Relaxed structures from a DFT study of CF2 adsorbed on amorphous InGaZnO4 with 6.9 OH per nm²

They can include metastable forms and reference structures, such as a clean host or a free molecule. Learned potentials proposed many of the starting structures, and made any amorphous part.

A slab (CF2Ga12H14In12O55Zn12), relaxed in r2SCAN+rVV10 with the first 49 atoms held:
108
Lattice="10.829 0 0 0.3179 10.7511 0 0 0 29" pbc="T T F"
H 6.159 1.301 5.038
H 9.985 6.903 5
O 6.706 1.677 5.732
H 1.831 8.44 5.737
O 10.09 6.826 5.95
H 6.772 5.285 6.134
O 8.868 9.608 6.05
O 2.513 8.651 6.381
H 3.297 10.146 6.561
Zn 3.717 7.121 6.902
Zn 6.086 3.032 7.03
O 6.423 4.947 6.963
O 2.601 5.678 7.016
In 7.698 0.346 7.124
Zn 0.766 6.134 7.088
Ga 9.493 8.29 7.071
O 3.888 10.652 7.162
O 5.386 7.717 7.442
O 4.489 2.702 8.114
O 0.259 7.92 8.051
O 1.716 3.176 8.243
Zn 1.709 9.127 8.236
Ga 4.83 9.322 8.173
O 7.258 2.042 8.269
In 2.622 1.39 8.402
H 9.552 5.044 8.396
O 10.501 5.272 8.447
O 8.415 7.617 8.45
O 6.345 10.305 8.376
In 3.377 4.463 8.578
In 6.727 6.307 8.645
O 9.246 10.389 8.787
O 0.994 0.127 8.881
O 3.435 8.629 9.243
In 5.629 1.426 9.6
O 8.09 4.944 9.619
O 4.987 5.459 9.582
Ga 10.218 0.599 9.681
O 9.913 2.411 9.734
Zn 8.079 2.971 9.749
In 10.23 7.105 9.838
In 7.68 9.351 9.783
In 0.573 3.853 9.89
O 3.678 0.929 10.12
O 2.184 5.177 10.183
Zn 4.381 7.154 10.381
O 6.287 7.765 10.385
O 6.467 2.804 10.964
Zn 2.419 8.977 10.968
O 0.56 8.512 10.878
O 6.57 0.067 10.97
O 1.544 2.35 11.114
O 10.406 5.543 11.21
Zn 5.669 4.568 11.287
Ga 8.686 4.982 11.43
O 9.963 0.341 11.524
O 8.762 8.314 11.457
Ga 2.906 1.19 11.874
O 3.284 7.308 11.903
Ga 7.111 7.537 12.064
Ga 10.276 9.337 12.09
O 8.929 3.309 12.187
O 7.189 5.712 12.215
In 2.301 5.434 12.285
O 3.066 10.102 12.321
In 10.764 2.168 12.444
In 6.537 1.248 12.597
O 4.293 4.653 12.693
O 4.452 1.695 12.884
O 5.984 8.4 13.203
Zn 4.078 8.603 13.172
O 1.627 1.306 13.456
O 1 4.048 13.491
Ga 4.793 3.279 13.787
O 1.205 6.605 13.835
O 10.771 9.575 13.846
O 6.646 2.898 13.999
Ga 8.427 3.384 13.988
O 7.783 10.728 13.995
Zn 1.862 10.264 14.211
H 1.749 7.263 14.322
O 9.742 2.126 14.435
O 9.127 5.009 14.51
H 5.899 5.971 14.506
O 8.258 7.881 14.648
Ga 6.949 9.199 14.574
Zn 9.22 0.329 14.743
Ga 0.174 5.291 14.704
O 2.873 8.65 14.732
In 1.57 2.549 15.085
Zn 10.094 8.409 15.25
O 3.665 3.192 15.286
O 6.269 5.614 15.325
Ga 7.967 6.218 15.472
H 3.393 8.765 15.539
H 3.781 3.934 15.892
O 5.726 9.372 15.894
O 1.44 0.666 16.005
O 0.931 4.249 16.135
O 10.5 6.709 16.14
O 9.929 10.048 16.349
H 5.735 10.241 16.304
H 0.69 0.437 16.57
C 9.38 6.413 16.886
H 0.427 4.297 16.957
H 9.317 9.984 17.087
F 9.666 5.284 17.654
F 9.212 7.42 17.811

A slab (CF2Ga12H14In12O55Zn12), relaxed in r2SCAN+rVV10 with the first 49 atoms held:
108
Lattice="10.829 0 0 0.3179 10.7511 0 0 0 29" pbc="T T F"
H 6.159 1.301 5.038
H 9.985 6.903 5
O 6.706 1.677 5.732
H 1.831 8.44 5.737
O 10.09 6.826 5.95
H 6.772 5.285 6.134
O 8.868 9.608 6.05
O 2.513 8.651 6.381
H 3.297 10.146 6.561
Zn 3.717 7.121 6.902
Zn 6.086 3.032 7.03
O 6.423 4.947 6.963
O 2.601 5.678 7.016
In 7.698 0.346 7.124
Zn 0.766 6.134 7.088
Ga 9.493 8.29 7.071
O 3.888 10.652 7.162
O 5.386 7.717 7.442
O 4.489 2.702 8.114
O 0.259 7.92 8.051
O 1.716 3.176 8.243
Zn 1.709 9.127 8.236
Ga 4.83 9.322 8.173
O 7.258 2.042 8.269
In 2.622 1.39 8.402
H 9.552 5.044 8.396
O 10.501 5.272 8.447
O 8.415 7.617 8.45
O 6.345 10.305 8.376
In 3.377 4.463 8.578
In 6.727 6.307 8.645
O 9.246 10.389 8.787
O 0.994 0.127 8.881
O 3.435 8.629 9.243
In 5.629 1.426 9.6
O 8.09 4.944 9.619
O 4.987 5.459 9.582
Ga 10.218 0.599 9.681
O 9.913 2.411 9.734
Zn 8.079 2.971 9.749
In 10.23 7.105 9.838
In 7.68 9.351 9.783
In 0.573 3.853 9.89
O 3.678 0.929 10.12
O 2.184 5.177 10.183
Zn 4.381 7.154 10.381
O 6.287 7.765 10.385
O 6.467 2.804 10.964
Zn 2.419 8.977 10.968
O 0.561 8.514 10.873
O 6.587 0.077 10.974
O 1.543 2.351 11.114
O 10.409 5.544 11.21
Zn 5.671 4.571 11.288
Ga 8.687 4.985 11.425
O 9.958 0.343 11.522
O 8.762 8.312 11.455
Ga 2.907 1.194 11.873
O 3.281 7.31 11.902
Ga 7.107 7.529 12.071
Ga 10.274 9.336 12.08
O 8.935 3.32 12.196
O 7.192 5.707 12.209
In 2.29 5.432 12.278
O 3.065 10.103 12.324
In 10.762 2.167 12.444
In 6.524 1.246 12.611
O 4.258 4.625 12.653
O 4.449 1.694 12.896
O 5.999 8.462 13.174
Zn 4.09 8.595 13.161
O 1.627 1.31 13.452
O 0.985 4.044 13.499
Ga 4.786 3.296 13.779
O 1.196 6.6 13.825
O 10.774 9.587 13.832
O 6.638 2.922 14.002
Ga 8.425 3.382 13.992
O 7.743 10.749 14.066
Zn 1.871 10.262 14.188
H 1.747 7.255 14.308
O 9.734 2.117 14.435
O 9.112 4.992 14.575
O 8.299 7.858 14.62
Ga 6.976 9.167 14.576
Zn 9.213 0.324 14.75
Ga 0.175 5.284 14.716
O 2.88 8.643 14.723
In 1.57 2.54 15.087
Zn 10.13 8.402 15.225
O 3.66 3.196 15.279
O 6.293 5.66 15.532
Ga 8.007 6.235 15.528
H 3.381 8.755 15.541
H 5.721 6.419 15.7
H 3.782 3.917 15.906
O 5.791 9.065 15.949
O 1.451 0.653 16.001
O 0.937 4.238 16.144
O 10.564 6.722 16.14
O 9.958 10.034 16.341
H 0.687 0.416 16.545
H 5.843 9.781 16.586
C 9.454 6.454 16.91
H 0.438 4.29 16.969
H 9.371 9.955 17.097
F 9.74 5.333 17.694
F 9.32 7.478 17.828

A slab (CF2Ga12H14In12O55Zn12), relaxed in r2SCAN+rVV10 with the first 49 atoms held:
108
Lattice="10.829 0 0 0.3179 10.7511 0 0 0 29" pbc="T T F"
H 6.159 1.301 5.038
H 9.985 6.903 5
O 6.706 1.677 5.732
H 1.831 8.44 5.737
O 10.09 6.826 5.95
H 6.772 5.285 6.134
O 8.868 9.608 6.05
O 2.513 8.651 6.381
H 3.297 10.146 6.561
Zn 3.717 7.121 6.902
Zn 6.086 3.032 7.03
O 6.423 4.947 6.963
O 2.601 5.678 7.016
In 7.698 0.346 7.124
Zn 0.766 6.134 7.088
Ga 9.493 8.29 7.071
O 3.888 10.652 7.162
O 5.386 7.717 7.442
O 4.489 2.702 8.114
O 0.259 7.92 8.051
O 1.716 3.176 8.243
Zn 1.709 9.127 8.236
Ga 4.83 9.322 8.173
O 7.258 2.042 8.269
In 2.622 1.39 8.402
H 9.552 5.044 8.396
O 10.501 5.272 8.447
O 8.415 7.617 8.45
O 6.345 10.305 8.376
In 3.377 4.463 8.578
In 6.727 6.307 8.645
O 9.246 10.389 8.787
O 0.994 0.127 8.881
O 3.435 8.629 9.243
In 5.629 1.426 9.6
O 8.09 4.944 9.619
O 4.987 5.459 9.582
Ga 10.218 0.599 9.681
O 9.913 2.411 9.734
Zn 8.079 2.971 9.749
In 10.23 7.105 9.838
In 7.68 9.351 9.783
In 0.573 3.853 9.89
O 3.678 0.929 10.12
O 2.184 5.177 10.183
Zn 4.381 7.154 10.381
O 6.287 7.765 10.385
O 6.467 2.804 10.964
Zn 2.419 8.977 10.968
O 0.565 8.509 10.875
O 6.576 0.072 10.967
O 1.544 2.349 11.11
O 10.403 5.542 11.211
Zn 5.67 4.568 11.287
Ga 8.681 4.984 11.432
O 8.769 8.317 11.435
O 9.964 0.342 11.52
Ga 2.901 1.189 11.868
O 3.286 7.308 11.908
Ga 7.124 7.551 12.077
Ga 10.275 9.336 12.078
O 8.926 3.304 12.179
O 7.185 5.719 12.22
In 2.3 5.432 12.283
O 3.059 10.102 12.324
In 10.763 2.165 12.438
In 6.527 1.241 12.602
O 4.293 4.652 12.697
O 4.447 1.687 12.879
O 5.986 8.451 13.19
Zn 4.083 8.605 13.166
O 1.632 1.315 13.452
O 0.997 4.046 13.489
Ga 4.773 3.266 13.784
O 1.202 6.603 13.833
O 10.779 9.583 13.828
O 6.634 2.913 13.996
Ga 8.423 3.36 13.979
O 7.768 10.729 14.005
Zn 1.851 10.267 14.184
H 1.749 7.258 14.319
O 9.74 2.111 14.428
H 5.913 5.931 14.424
O 9.125 4.983 14.496
O 8.322 7.829 14.457
Ga 7.008 9.166 14.573
Ga 0.172 5.282 14.699
O 2.874 8.659 14.731
Zn 9.209 0.323 14.754
In 1.553 2.538 15.091
Zn 10.111 8.383 15.193
O 3.643 3.19 15.279
O 6.233 5.764 15.321
Ga 7.981 6.231 15.389
H 3.321 8.787 15.575
H 3.771 3.915 15.902
O 1.395 0.648 15.986
O 0.913 4.239 16.138
O 10.493 6.701 16.123
O 6.058 9.235 16.102
O 9.859 9.986 16.325
H 5.872 8.342 16.413
H 0.673 0.422 16.585
C 9.352 6.421 16.844
H 0.393 4.283 16.95
H 9.193 9.907 17.015
F 9.601 5.274 17.599
F 9.183 7.413 17.779

A slab (CF2Ga12H14In12O55Zn12), relaxed in r2SCAN+rVV10 with the first 49 atoms held:
108
Lattice="10.829 0 0 0.3179 10.7511 0 0 0 29" pbc="T T F"
H 6.159 1.301 5.038
H 9.985 6.903 5
O 6.706 1.677 5.732
H 1.831 8.44 5.737
O 10.09 6.826 5.95
H 6.772 5.285 6.134
O 8.868 9.608 6.05
O 2.513 8.651 6.381
H 3.297 10.146 6.561
Zn 3.717 7.121 6.902
Zn 6.086 3.032 7.03
O 6.423 4.947 6.963
O 2.601 5.678 7.016
In 7.698 0.346 7.124
Zn 0.766 6.134 7.088
Ga 9.493 8.29 7.071
O 3.888 10.652 7.162
O 5.386 7.717 7.442
O 4.489 2.702 8.114
O 0.259 7.92 8.051
O 1.716 3.176 8.243
Zn 1.709 9.127 8.236
Ga 4.83 9.322 8.173
O 7.258 2.042 8.269
In 2.622 1.39 8.402
H 9.552 5.044 8.396
O 10.501 5.272 8.447
O 8.415 7.617 8.45
O 6.345 10.305 8.376
In 3.377 4.463 8.578
In 6.727 6.307 8.645
O 9.246 10.389 8.787
O 0.994 0.127 8.881
O 3.435 8.629 9.243
In 5.629 1.426 9.6
O 8.09 4.944 9.619
O 4.987 5.459 9.582
Ga 10.218 0.599 9.681
O 9.913 2.411 9.734
Zn 8.079 2.971 9.749
In 10.23 7.105 9.838
In 7.68 9.351 9.783
In 0.573 3.853 9.89
O 3.678 0.929 10.12
O 2.184 5.177 10.183
Zn 4.381 7.154 10.381
O 6.287 7.765 10.385
O 6.467 2.804 10.964
Zn 2.419 8.977 10.968
O 0.565 8.516 10.866
O 6.589 0.081 10.972
O 1.544 2.374 11.195
O 10.413 5.539 11.212
Zn 5.688 4.588 11.268
Ga 8.691 4.975 11.434
O 8.772 8.322 11.415
O 9.991 0.362 11.528
Ga 2.897 1.214 11.875
O 3.266 7.325 11.886
Ga 10.263 9.351 12.044
Ga 7.136 7.547 12.106
O 8.941 3.294 12.174
O 7.191 5.715 12.206
In 2.267 5.443 12.273
O 3.008 10.135 12.326
In 10.788 2.178 12.546
In 6.495 1.256 12.597
O 4.252 4.653 12.611
O 4.421 1.698 12.893
O 5.954 8.519 13.125
Zn 4.07 8.587 13.143
O 1.627 1.338 13.631
O 0.996 4.077 13.577
Ga 4.764 3.317 13.726
O 1.179 6.665 13.741
O 10.744 9.637 13.805
O 6.599 2.949 13.974
Ga 8.388 3.348 13.963
O 7.33 0.032 14.089
Zn 1.847 10.23 14.067
H 1.762 7.301 14.215
O 8.276 7.876 14.292
O 9.668 2.088 14.443
O 9.106 4.929 14.484
Ga 6.949 9.156 14.541
Zn 9.129 0.313 14.707
Ga 0.161 5.402 14.742
O 2.848 8.633 14.677
Zn 10.169 8.374 15.106
In 1.664 2.73 15.199
O 3.763 3.342 15.286
Ga 8.363 6.358 15.395
H 3.247 8.708 15.55
H 3.935 4.08 15.881
O 10.149 6.704 15.923
O 6.027 8.947 16.085
O 1.07 4.559 16.18
O 6.886 6.021 16.332
O 9.842 9.979 16.302
O 1.482 10.682 16.291
H 6.434 6.856 16.52
H 0.522 10.462 16.507
H 5.909 9.753 16.595
C 1.497 1.179 16.794
H 0.648 4.652 17.039
H 9.267 9.944 17.071
F 2.7 1.019 17.441
F 0.586 1.48 17.782

A slab (CF2Ga12H14In12O55Zn12), relaxed in r2SCAN+rVV10 with the first 49 atoms held:
108
Lattice="10.829 0 0 0.3179 10.7511 0 0 0 29" pbc="T T F"
H 6.159 1.301 5.038
H 9.985 6.903 5
O 6.706 1.677 5.732
H 1.831 8.44 5.737
O 10.09 6.826 5.95
H 6.772 5.285 6.134
O 8.868 9.608 6.05
O 2.513 8.651 6.381
H 3.297 10.146 6.561
Zn 3.717 7.121 6.902
Zn 6.086 3.032 7.03
O 6.423 4.947 6.963
O 2.601 5.678 7.016
In 7.698 0.346 7.124
Zn 0.766 6.134 7.088
Ga 9.493 8.29 7.071
O 3.888 10.652 7.162
O 5.386 7.717 7.442
O 4.489 2.702 8.114
O 0.259 7.92 8.051
O 1.716 3.176 8.243
Zn 1.709 9.127 8.236
Ga 4.83 9.322 8.173
O 7.258 2.042 8.269
In 2.622 1.39 8.402
H 9.552 5.044 8.396
O 10.501 5.272 8.447
O 8.415 7.617 8.45
O 6.345 10.305 8.376
In 3.377 4.463 8.578
In 6.727 6.307 8.645
O 9.246 10.389 8.787
O 0.994 0.127 8.881
O 3.435 8.629 9.243
In 5.629 1.426 9.6
O 8.09 4.944 9.619
O 4.987 5.459 9.582
Ga 10.218 0.599 9.681
O 9.913 2.411 9.734
Zn 8.079 2.971 9.749
In 10.23 7.105 9.838
In 7.68 9.351 9.783
In 0.573 3.853 9.89
O 3.678 0.929 10.12
O 2.184 5.177 10.183
Zn 4.381 7.154 10.381
O 6.287 7.765 10.385
O 6.467 2.804 10.964
Zn 2.419 8.977 10.968
O 0.563 8.511 10.891
O 6.529 0.059 10.979
O 10.399 5.541 11.209
O 1.507 2.292 11.284
Zn 5.678 4.584 11.28
Ga 8.672 4.993 11.439
O 8.756 8.318 11.416
O 9.924 0.335 11.512
Ga 2.941 1.215 11.785
O 3.269 7.38 11.892
Ga 7.121 7.555 12.128
Ga 10.236 9.33 12.063
O 8.862 3.288 12.153
O 7.161 5.718 12.206
In 2.254 5.481 12.268
O 2.825 10.24 12.413
In 10.637 2.143 12.486
In 6.467 1.233 12.612
O 4.229 4.652 12.623
O 4.354 1.683 12.922
O 5.933 8.545 13.154
Zn 4.05 8.585 13.197
O 0.923 4.111 13.381
Ga 4.721 3.32 13.753
O 10.732 9.619 13.821
O 1.261 6.615 13.856
O 6.538 2.921 13.989
Ga 8.321 3.327 13.961
O 7.357 0.012 14.067
Zn 1.788 10.204 14.1
O 8.28 7.824 14.241
O 9.597 2.046 14.406
O 9.079 4.897 14.432
H 1.817 7.256 14.354
Ga 6.996 9.14 14.554
Ga 10.977 5.308 14.72
O 2.856 8.634 14.726
Zn 9.129 0.281 14.828
In 1.626 2.522 14.774
Zn 10.193 8.311 15.111
O 3.662 3.207 15.277
Ga 8.365 6.319 15.37
H 3.238 8.753 15.604
O 1.267 0.529 15.783
H 3.668 3.953 15.889
O 10.167 6.616 15.896
O 0.947 4.145 16.02
O 6.33 8.929 16.222
O 6.896 5.978 16.312
O 9.682 9.837 16.349
H 6.477 6.815 16.562
H 5.864 9.689 16.583
H 0.561 4.106 16.9
H 8.911 9.678 16.906
C 1.663 0.116 16.996
F 3.308 10.449 16.969
H 0.335 9.93 17.198
O 1.269 9.859 17.52
F 1.687 1.21 17.837
